Relaxed crystal structures

Tl2Bi2SnSe6 (P-31m), relaxed in r2SCAN:
{"group": "P-31m", "cell": {"a": 7.093, "c": 7.862}, "sites": [["Tl", "2c", "1/3", "2/3", 0], ["Bi", "2d", "1/3", "2/3", 0.5], ["Sn", "1b", 0, 0, 0.5], ["Se", "6k", 0.3092, 0, 0.2914]]}

TlGaSn2Se6 (P1), relaxed in r2SCAN:
{"group": "P1", "cell": {"a": 6.781, "b": 6.911, "c": 6.877, "alpha": 99.46, "beta": 98.19, "gamma": 101.87}, "sites": [["Tl", "1a", 0.667, 0.667, 0.667], ["Ga", "1a", 0.2362, 0.0753, 0.7775], ["Sn", "1a", 0.8054, 0.2231, 0.0552], ["Sn", "1a", 0.101, 0.8087, 0.2086], ["Se", "1a", 0.742, 0.8817, 0.1659], ["Se", "1a", 0.1911, 0.7448, 0.8616], ["Se", "1a", 0.9118, 0.167, 0.716], ["Se", "1a", 0.3747, 0.0541, 0.4727], ["Se", "1a", 0.4794, 0.3472, 0.0099], ["Se", "1a", 0.0473, 0.4822, 0.3443]]}

TlGaSnSe4 (I222), relaxed in r2SCAN:
{"group": "I222", "cell": {"a": 8.211, "b": 8.222, "c": 6.48}, "sites": [["Tl", "2d", 0, 0.5, 0], ["Ga", "2c", 0, 0, 0.5], ["Sn", "2a", 0, 0, 0], ["Se", "8k", 0.1608, 0.1646, 0.2632]]}

RbTlSnSe4 (I222), relaxed in r2SCAN:
{"group": "I222", "cell": {"a": 8.463, "b": 8.619, "c": 6.869}, "sites": [["Rb", "2d", 0, 0.5, 0], ["Tl", "2c", 0, 0, 0.5], ["Sn", "2a", 0, 0, 0], ["Se", "8k", 0.1648, 0.1624, 0.2348]]}

TlGaSnSe4 (P2), relaxed in r2SCAN:
{"group": "P2", "cell": {"a": 5.419, "b": 5.527, "c": 7.701, "beta": 110.27}, "sites": [["Tl", "1a", 0, 0, 0], ["Ga", "1d", 0.5, 0.2577, 0.5], ["Sn", "1b", 0, 0.7438, 0.5], ["Se", "2e", 0.1559, 0.4942, 0.2798], ["Se", "2e", 0.3618, 0.0144, 0.7127]]}

KGaSnSe4 (P2), relaxed in r2SCAN:
{"group": "P2", "cell": {"a": 5.422, "b": 5.511, "c": 7.814, "beta": 109.91}, "sites": [["K", "1a", 0, 0, 0], ["Ga", "1d", 0.5, 0.263, 0.5], ["Sn", "1b", 0, 0.749, 0.5], ["Se", "2e", 0.1589, 0.5003, 0.284], ["Se", "2e", 0.3582, 0.0207, 0.7086]]}

Li3TlSnSe4 (P-43m), relaxed in r2SCAN:
{"group": "P-43m", "cell": {"a": 6.442}, "sites": [["Sn", "1a", 0, 0, 0], ["Tl", "1b", 0.5, 0.5, 0.5], ["Li", "3d", 0.5, 0, 0], ["Se", "4e", 0.2255, 0.2255, 0.2255]]}

Na3TlSnSe4 (P-43m), relaxed in r2SCAN:
{"group": "P-43m", "cell": {"a": 6.845}, "sites": [["Sn", "1a", 0, 0, 0], ["Tl", "1b", 0.5, 0.5, 0.5], ["Na", "3d", 0.5, 0, 0], ["Se", "4e", 0.2156, 0.2156, 0.2156]]}

Li3TlSnSe4 (P2), relaxed in r2SCAN:
{"group": "P2", "cell": {"a": 6.069, "b": 6.147, "c": 7.749, "beta": 116.12}, "sites": [["Tl", "1a", 0, 0, 0], ["Sn", "1b", 0, 0.8369, 0.5], ["Li", "1b", 0, 0.3388, 0.5], ["Li", "1d", 0.5, 0.3401, 0.5], ["Li", "1d", 0.5, 0.8373, 0.5], ["Se", "2e", 0.1261, 0.5973, 0.2917], ["Se", "2e", 0.3552, 1.0825, 0.7041]]}

Li3TlSnSe4 (P-42m), relaxed in r2SCAN:
{"group": "P-42m", "cell": {"a": 6.162, "c": 7.299}, "sites": [["Sn", "1a", 0, 0, 0], ["Tl", "1b", 0.5, 0.5, 0.5], ["Li", "1d", 0.5, 0.5, 0], ["Li", "2e", 0.5, 0, 0], ["Se", "4n", 0.2435, 0.2435, 0.1918]]}
